Relaxed structures from a DFT study of P on Si's site next to P on Si's site in Si3N4 (P63/m)

They can include metastable forms, forms that only their symmetry keeps from distorting, and reference structures, such as a clean host or a free molecule. Many lattices were held, and may come from another functional. Learned potentials proposed many of the starting structures, and made any amorphous part.

A supercell with the defect (48 N, 2 P and 34 Si atoms, charge -2), relaxed in r2SCAN:
84
Lattice="3.8027 -6.5865 -5.8122 3.8027 6.5865 -5.8122 7.6055 0 5.8122" pbc="T T T"
N 9.999 -0.227 -9.462
N 6.217 -1.973 -9.434
N 6.593 2.17 -9.425
Si 5.407 -1.503 -7.983
Si 10.037 -1.145 -8.002
N 5.231 0.222 -7.979
N 8.967 1.919 -8.013
Si 7.425 2.684 -7.984
Si 9.818 1.561 -6.551
Si 7.82 -2.681 -6.543
N 6.247 -1.954 -6.548
N 9.962 -0.191 -6.54
Si 5.184 1.155 -6.525
N 6.639 2.127 -6.488
N 5.181 -4.628 -5.086
Si 3.594 -3.915 -5.08
N 3.818 -2.2 -5.095
N 8.623 -2.184 -5.095
N 11.409 -2.158 -5.11
Si 5.411 -1.53 -5.086
Si 13.006 -1.514 -5.09
Si 10.006 -1.147 -5.098
N 5.19 0.196 -5.1
N 12.85 0.207 -5.055
N 8.906 1.954 -5.081
P 7.402 2.721 -5.088
N 7.478 4.252 -5.084
N 4.755 4.452 -5.087
Si 6.258 5.377 -5.091
N 6.251 -1.958 -3.668
Si 5.178 1.131 -3.65
N 6.629 2.125 -3.691
Si 6.052 -5.085 -3.64
N 7.628 -4.41 -3.597
N 10.328 -4.202 -3.624
Si 7.824 -2.702 -3.614
N 2.387 -0.216 -3.637
N 9.983 -0.202 -3.637
Si 12.796 1.158 -3.621
Si 9.796 1.519 -3.634
N 3.802 2.191 -3.647
N 11.39 2.17 -3.619
Si 4.002 3.917 -3.641
Si 11.185 -3.87 -2.18
N 3.817 -2.202 -2.209
N 8.675 -2.205 -2.182
N 11.431 -2.157 -2.15
Si 2.444 -1.179 -2.178
Si 10.021 -1.158 -2.178
N 5.221 0.203 -2.213
N 8.981 1.978 -2.18
Si 7.398 2.685 -2.196
N 4.83 4.401 -2.19
N 7.611 4.388 -2.195
Si 9.203 5.093 -2.204
N 8.92 -6.384 -2.108
Si 5.445 -1.553 -2.134
N 6.247 -2.146 -0.858
Si 5.158 1.143 -0.756
N 3.778 2.199 -0.763
N 6.574 2.194 -0.754
Si 8.981 -5.436 -0.702
N 7.614 -4.42 -0.669
N 10.404 -4.425 -0.725
Si 7.777 -2.684 -0.74
N 2.385 -0.226 -0.732
N 9.986 -0.203 -0.719
Si 2.199 1.497 -0.732
Si 9.81 1.522 -0.716
N 11.41 2.195 -0.726
Si 11.609 3.925 -0.728
N 10.02 4.609 -0.73
N 8.707 -2.305 0.726
Si 10.018 -1.184 0.725
N 5.108 0.266 0.678
N 8.976 2.011 0.727
Si 7.37 2.716 0.722
P 6.676 -0.376 1.272
Si 7.843 -2.709 2.175
N 6.35 -1.86 2.218
Si 5.288 1.108 2.189
Si 9.801 1.513 2.176
N 8.678 -2.243 3.648
N 8.96 1.965 3.625

A supercell with the defect (48 N, 2 P and 34 Si atoms, charge -2), relaxed in HSE06:
84
Lattice="3.8027 -6.5865 -5.8122 3.8027 6.5865 -5.8122 7.6055 0 5.8122" pbc="T T T"
N 9.997 -0.226 -9.463
N 6.217 -1.974 -9.435
N 6.592 2.17 -9.426
Si 5.407 -1.504 -7.984
Si 10.038 -1.144 -8.003
N 5.23 0.222 -7.979
N 8.967 1.92 -8.012
Si 7.424 2.684 -7.984
Si 9.818 1.564 -6.55
Si 7.821 -2.682 -6.543
N 6.247 -1.955 -6.549
N 9.964 -0.19 -6.541
Si 5.182 1.154 -6.524
N 6.639 2.126 -6.488
N 5.18 -4.627 -5.085
Si 3.593 -3.913 -5.08
N 3.818 -2.199 -5.097
N 8.623 -2.184 -5.094
N 11.408 -2.16 -5.111
Si 5.411 -1.532 -5.087
Si 13.005 -1.515 -5.09
Si 10.007 -1.147 -5.099
N 5.191 0.195 -5.099
N 12.847 0.205 -5.054
N 8.904 1.955 -5.081
P 7.398 2.72 -5.089
N 7.471 4.249 -5.089
N 4.753 4.45 -5.086
Si 6.255 5.376 -5.092
N 6.251 -1.961 -3.671
N 6.626 2.127 -3.693
Si 6.052 -5.084 -3.639
N 7.628 -4.412 -3.595
N 10.327 -4.204 -3.622
Si 7.826 -2.704 -3.613
N 2.387 -0.216 -3.638
N 9.984 -0.201 -3.638
Si 5.175 1.13 -3.649
Si 12.793 1.158 -3.621
Si 9.795 1.52 -3.634
N 3.801 2.19 -3.646
N 11.389 2.171 -3.618
Si 4.002 3.916 -3.64
Si 11.184 -3.869 -2.179
N 3.818 -2.202 -2.213
N 8.678 -2.205 -2.182
N 11.431 -2.156 -2.151
Si 2.446 -1.178 -2.178
Si 10.023 -1.157 -2.179
N 5.22 0.202 -2.213
N 8.979 1.978 -2.179
Si 7.396 2.687 -2.197
N 4.83 4.4 -2.189
N 7.612 4.39 -2.196
Si 9.205 5.093 -2.203
N 8.924 -6.383 -2.107
Si 5.447 -1.556 -2.139
N 6.253 -2.144 -0.864
Si 5.158 1.142 -0.755
N 3.778 2.198 -0.763
N 6.573 2.194 -0.756
Si 8.98 -5.436 -0.7
N 7.615 -4.419 -0.665
N 10.403 -4.424 -0.724
Si 7.78 -2.684 -0.741
N 2.385 -0.225 -0.733
N 9.987 -0.203 -0.72
Si 2.198 1.498 -0.731
Si 9.809 1.523 -0.716
N 11.409 2.195 -0.725
Si 11.609 3.923 -0.727
N 10.02 4.608 -0.73
N 8.707 -2.303 0.726
Si 10.019 -1.182 0.724
N 5.118 0.267 0.681
N 8.974 2.009 0.728
Si 7.367 2.714 0.722
P 6.676 -0.376 1.277
Si 7.845 -2.707 2.177
N 6.356 -1.854 2.222
Si 5.288 1.108 2.19
Si 9.8 1.514 2.177
N 8.681 -2.243 3.65
N 8.96 1.967 3.627

A supercell with the defect (48 N, 2 P and 34 Si atoms, charge -2), relaxed in PBEsol:
84
Lattice="3.8027 -6.5865 -5.8122 3.8027 6.5865 -5.8122 7.6055 0 5.8122" pbc="T T T"
N 10.001 -0.215 -9.463
N 6.228 -1.987 -9.435
N 6.577 2.169 -9.425
Si 5.414 -1.519 -7.983
Si 10.048 -1.129 -7.999
N 5.231 0.209 -7.979
N 8.953 1.924 -8.016
Si 7.406 2.688 -7.983
Si 9.812 1.585 -6.551
Si 7.837 -2.685 -6.542
N 6.256 -1.967 -6.547
N 9.966 -0.174 -6.539
Si 5.178 1.144 -6.524
N 6.627 2.133 -6.484
N 5.17 -4.616 -5.085
Si 3.575 -3.911 -5.08
N 3.817 -2.198 -5.096
N 8.634 -2.181 -5.092
N 11.408 -2.163 -5.112
Si 5.418 -1.546 -5.083
Si 13.012 -1.533 -5.092
Si 10.016 -1.135 -5.099
N 5.19 0.181 -5.1
N 12.847 0.19 -5.056
N 8.894 1.953 -5.08
P 7.395 2.729 -5.087
N 7.51 4.266 -5.083
N 4.776 4.454 -5.087
Si 6.278 5.389 -5.091
N 6.259 -1.973 -3.661
Si 5.172 1.12 -3.651
N 6.616 2.129 -3.694
Si 6.044 -5.072 -3.641
N 7.63 -4.416 -3.597
N 10.303 -4.201 -3.624
Si 7.84 -2.708 -3.611
N 2.387 -0.202 -3.638
N 9.989 -0.193 -3.635
Si 12.786 1.145 -3.622
Si 9.789 1.53 -3.635
N 3.804 2.189 -3.647
N 11.389 2.168 -3.618
Si 4.022 3.914 -3.64
Si 11.168 -3.87 -2.18
N 3.818 -2.199 -2.214
N 8.68 -2.198 -2.174
N 11.43 -2.159 -2.15
Si 2.45 -1.165 -2.18
Si 10.029 -1.147 -2.177
N 5.222 0.186 -2.214
N 8.971 1.989 -2.18
Si 7.38 2.688 -2.197
N 4.847 4.401 -2.187
N 7.612 4.389 -2.193
Si 9.213 5.077 -2.211
N 8.918 -6.398 -2.116
Si 5.451 -1.57 -2.129
N 6.232 -2.169 -0.829
Si 5.145 1.124 -0.755
N 3.777 2.196 -0.763
N 6.558 2.185 -0.753
Si 8.974 -5.451 -0.703
N 7.618 -4.418 -0.666
N 10.393 -4.433 -0.726
Si 7.784 -2.682 -0.734
N 2.387 -0.214 -0.733
N 9.99 -0.19 -0.719
Si 2.189 1.511 -0.732
Si 9.805 1.538 -0.717
N 11.412 2.195 -0.726
Si 11.627 3.922 -0.727
N 10.03 4.596 -0.735
N 8.722 -2.306 0.725
Si 10.026 -1.169 0.725
N 5.092 0.231 0.677
N 8.966 2.02 0.727
Si 7.351 2.711 0.721
P 6.686 -0.387 1.247
Si 7.856 -2.712 2.174
N 6.357 -1.865 2.201
Si 5.278 1.093 2.183
Si 9.797 1.529 2.176
N 8.693 -2.245 3.646
N 8.95 1.976 3.624

A supercell with the defect (48 N, 2 P and 34 Si atoms, charge -2), relaxed in RPBE:
84
Lattice="3.8027 -6.5865 -5.8122 3.8027 6.5865 -5.8122 7.6055 0 5.8122" pbc="T T T"
N 9.996 -0.217 -9.464
N 6.228 -1.983 -9.436
N 6.582 2.166 -9.426
Si 5.414 -1.516 -7.984
Si 10.046 -1.131 -8
N 5.235 0.211 -7.979
N 8.953 1.92 -8.016
Si 7.409 2.687 -7.985
Si 9.812 1.581 -6.552
Si 7.834 -2.684 -6.543
N 6.257 -1.961 -6.547
N 9.961 -0.177 -6.54
Si 5.18 1.145 -6.524
N 6.63 2.129 -6.488
N 5.17 -4.621 -5.086
Si 3.578 -3.913 -5.081
N 3.819 -2.199 -5.096
N 8.63 -2.179 -5.092
N 11.409 -2.16 -5.113
Si 5.419 -1.543 -5.083
Si 13.013 -1.528 -5.093
Si 10.012 -1.136 -5.099
N 5.193 0.183 -5.099
N 12.852 0.194 -5.057
N 8.896 1.95 -5.08
P 7.396 2.731 -5.087
N 7.515 4.27 -5.083
N 4.772 4.458 -5.088
Si 6.275 5.387 -5.092
N 6.26 -1.967 -3.66
N 6.619 2.125 -3.69
Si 6.045 -5.075 -3.641
N 7.63 -4.417 -3.599
N 10.305 -4.198 -3.624
Si 7.838 -2.708 -3.612
N 2.384 -0.204 -3.638
N 9.983 -0.195 -3.635
Si 5.174 1.12 -3.649
Si 12.789 1.146 -3.623
Si 9.789 1.527 -3.634
N 3.804 2.19 -3.647
N 11.388 2.168 -3.617
Si 4.02 3.916 -3.64
Si 11.171 -3.87 -2.18
N 3.819 -2.199 -2.213
N 8.674 -2.195 -2.175
Si 2.449 -1.167 -2.18
Si 10.025 -1.148 -2.177
N 5.228 0.188 -2.212
N 8.971 1.984 -2.179
Si 7.382 2.686 -2.195
N 4.844 4.403 -2.188
N 7.613 4.389 -2.195
Si 9.213 5.08 -2.213
N 8.917 -6.396 -2.116
N 11.43 -2.158 -2.15
Si 5.453 -1.568 -2.127
N 6.228 -2.162 -0.821
Si 5.148 1.126 -0.754
N 3.777 2.196 -0.764
N 6.561 2.185 -0.752
Si 8.976 -5.448 -0.704
N 7.617 -4.418 -0.667
N 10.398 -4.436 -0.727
Si 7.778 -2.68 -0.735
N 2.382 -0.216 -0.733
N 9.984 -0.192 -0.718
Si 2.19 1.508 -0.733
Si 9.805 1.535 -0.717
N 11.412 2.195 -0.725
Si 11.624 3.924 -0.728
N 10.031 4.602 -0.736
N 8.722 -2.31 0.724
Si 10.024 -1.173 0.725
N 5.085 0.227 0.674
N 8.967 2.019 0.727
Si 7.354 2.714 0.722
P 6.692 -0.381 1.25
Si 7.853 -2.711 2.174
N 6.351 -1.87 2.198
Si 5.283 1.091 2.181
Si 9.797 1.526 2.175
N 8.69 -2.243 3.645
N 8.949 1.97 3.623
